Relaxed surfaces of Li2H4C5O7 (C2/c)

Miller indices refer to the conventional cell with roughly a = 15.1 Å, b = 7.5 Å, c = 6.6 Å, beta = 106.2°. A slab's termination, or an adsorbate's site, needn't be the most stable one. Unless it was free, the lattice is the bulk crystal's, which may come from another functional.

A (001) slab (20 C, 16 H, 8 Li and 28 O atoms), relaxed in r2SCAN+rVV10:
72
Lattice="7.5641 0 0 -3.7821 7.4313 0 0 0 24.9243" pbc="T T F"
H 4.137 4.027 6.975
O 3.658 4.879 6.986
O 5.235 2.693 7.23
H 2.767 4.674 7.298
C 4.804 1.561 7.513
O 2.411 1.919 7.513
C 3.394 1.171 7.631
C 5.621 0.392 7.834
O 6.875 0.381 7.909
Li 0.578 1.812 7.853
C -0.437 7.172 7.972
C 0.95 6.685 8.076
H -1.012 3.403 8.193
Li 4.216 6.199 8.214
O -1.461 6.51 8.17
O 1.301 5.526 8.349
H 0.294 4.235 8.569
O -0.168 3.364 8.687
O 3.967 5.733 10.099
H 3.481 4.877 10.196
O 2.439 3.596 10.421
H -2.733 5.624 10.534
O 5.224 2.721 10.623
Li -0.451 2.864 10.562
C 2.826 2.439 10.664
C 4.226 2.003 10.764
O 0.711 1.281 10.874
C 1.97 1.279 10.903
C 4.226 0.563 11.073
C 2.826 0.124 11.175
O 1.44 7.278 11.222
H 1.049 4.356 11.339
Li 3.34 7.153 11.278
O -1.334 6.402 11.444
H -0.298 5.116 11.669
O 0.182 4.256 11.775
O 3.6 6.648 13.149
H 4.08 5.788 13.255
O 5.116 4.502 13.48
Li 0.442 3.751 13.647
H 2.733 6.548 13.586
C 4.738 3.349 13.749
O 2.342 3.626 13.702
C 3.338 2.91 13.851
O -0.711 2.192 14.05
C 5.595 2.194 14.022
C 3.338 1.47 14.161
O 2.341 0.752 14.301
C 4.738 1.034 14.261
Li 0.451 0.609 14.363
H -1.05 5.28 14.39
O 1.343 7.309 14.503
H 0.301 6.027 14.729
O -0.185 5.171 14.825
O 0.168 0.109 16.238
H 3.488 6.669 16.355
O 2.481 5.378 16.575
H 1.012 0.07 16.732
Li -0.434 4.705 16.711
C 2.832 4.22 16.849
O 5.243 4.394 16.754
O 0.689 3.092 17.015
C 4.219 3.732 16.953
Li -0.578 1.661 17.072
C 1.944 3.081 17.09
C 4.171 2.302 17.293
O 5.153 1.554 17.412
C 2.761 1.912 17.411
H 1.015 6.231 17.626
O 2.329 0.78 17.695
O 0.124 6.025 17.938
H -0.354 6.878 17.949

A (10-1) slab (40 C, 32 H, 16 Li and 56 O atoms), relaxed in r2SCAN+rVV10:
144
Lattice="7.5641 0 0 0 14.4908 0 0 0 26.5053" pbc="T T F"
O 0.285 2.895 7.635
H 7.018 3.41 7.63
O 3.497 10.141 7.635
H 4.328 10.655 7.63
H 0.939 3.608 7.669
H 2.843 10.854 7.669
O 5.945 4.856 7.766
O 5.401 12.101 7.766
O 1.34 5.56 8.04
O 2.442 12.806 8.04
C 6.469 5.925 8.096
C 4.877 13.171 8.096
C 0.342 6.284 8.223
C 3.44 13.529 8.223
Li 3.308 5.579 8.322
Li 0.474 12.824 8.322
O 4.438 7.146 8.499
C 5.694 7.116 8.464
C 5.652 14.361 8.464
O 6.908 14.392 8.499
C 3.375 0.447 8.652
C 0.407 7.693 8.652
C 4.742 0.961 8.782
C 6.604 8.206 8.782
O 2.34 1.081 8.895
Li 0.499 1.457 8.85
O 1.442 8.327 8.895
Li 3.283 8.702 8.85
O 5.061 2.116 9.131
O 6.286 9.362 9.131
H 4.023 3.369 9.396
H 7.324 10.615 9.396
O 3.533 4.202 9.628
O 0.249 11.447 9.628
H 2.686 3.941 10.046
H 1.096 11.186 10.046
H 6.486 2.32 10.205
H 4.86 9.565 10.205
O 7.351 2.076 10.592
O 3.995 9.322 10.592
H 0.245 2.92 10.822
H 3.537 10.166 10.822
O 1.303 4.197 11.092
O 2.479 11.443 11.092
Li 4.215 4.928 11.341
O 6.1 5.094 11.285
Li 7.131 12.174 11.341
O 5.247 12.339 11.285
C 0.932 5.352 11.375
C 2.85 12.598 11.375
C 7.1 5.796 11.478
C 4.246 13.041 11.478
C 1.798 6.494 11.665
O 3.054 6.485 11.67
O 0.728 13.73 11.67
C 1.984 13.74 11.665
C 7.108 7.217 11.858
C 4.239 14.462 11.858
C 2.836 0.403 11.956
Li 7.13 0.801 12.022
C 0.946 7.648 11.956
Li 4.216 8.046 12.022
O 5.231 0.678 12.069
O 6.115 7.923 12.069
O 2.45 1.548 12.25
O 1.332 8.793 12.25
H 3.486 2.817 12.542
H 0.296 10.063 12.542
O 3.971 3.648 12.776
O 7.375 10.893 12.776
H 4.839 3.377 13.133
H 6.507 10.623 13.133
H 1.057 1.812 13.373
H 2.725 9.058 13.373
O 0.189 1.542 13.729
O 3.593 8.787 13.729
H 7.268 2.372 13.964
H 4.078 9.618 13.964
O 6.232 3.642 14.255
O 5.114 10.887 14.255
O 1.449 4.512 14.436
O 2.333 11.757 14.436
Li 3.348 4.389 14.483
C 6.618 4.787 14.549
Li 0.434 11.635 14.483
C 4.728 12.032 14.549
C 0.456 5.218 14.648
C 3.326 12.464 14.648
C 5.766 5.941 14.84
O 4.51 5.95 14.835
C 5.58 13.186 14.84
O 6.836 13.196 14.835
C 0.464 6.64 15.028
C 3.318 13.885 15.028
C 6.632 7.083 15.13
C 4.714 14.329 15.13
O 2.318 0.096 15.221
Li 0.433 0.262 15.164
O 1.465 7.341 15.221
Li 3.349 7.507 15.164
O 5.085 0.993 15.414
O 6.261 8.238 15.414
H 4.027 2.27 15.683
H 7.319 9.515 15.683
O 3.569 3.114 15.913
O 0.213 10.359 15.913
H 2.704 2.87 16.3
H 1.078 10.116 16.3
H 6.468 1.249 16.459
H 4.878 8.494 16.459
O 7.315 0.988 16.877
O 4.032 8.233 16.877
H 0.24 1.821 17.109
H 3.542 9.066 17.109
O 1.279 3.074 17.374
O 2.504 10.319 17.374
O 6.122 4.109 17.61
O 5.224 11.354 17.61
Li 4.281 3.733 17.655
C 0.96 4.229 17.723
Li 7.065 10.978 17.655
C 2.822 11.474 17.723
C 7.157 4.742 17.853
C 4.189 11.988 17.853
C 1.87 5.319 18.041
O 3.126 5.289 18.006
O 0.656 12.534 18.006
C 1.912 12.565 18.041
Li 4.256 6.856 18.183
Li 7.09 14.102 18.183
C 7.222 6.152 18.283
C 4.124 13.397 18.283
C 1.095 6.51 18.41
C 2.687 13.755 18.41
O 6.224 6.875 18.465
O 5.122 14.12 18.465
O 2.163 0.334 18.739
O 1.619 7.579 18.739
H 4.721 1.582 18.836
H 6.625 8.827 18.836
H 3.236 1.78 18.875
O 4.068 2.295 18.87
H 0.546 9.025 18.875
O 7.279 9.54 18.87
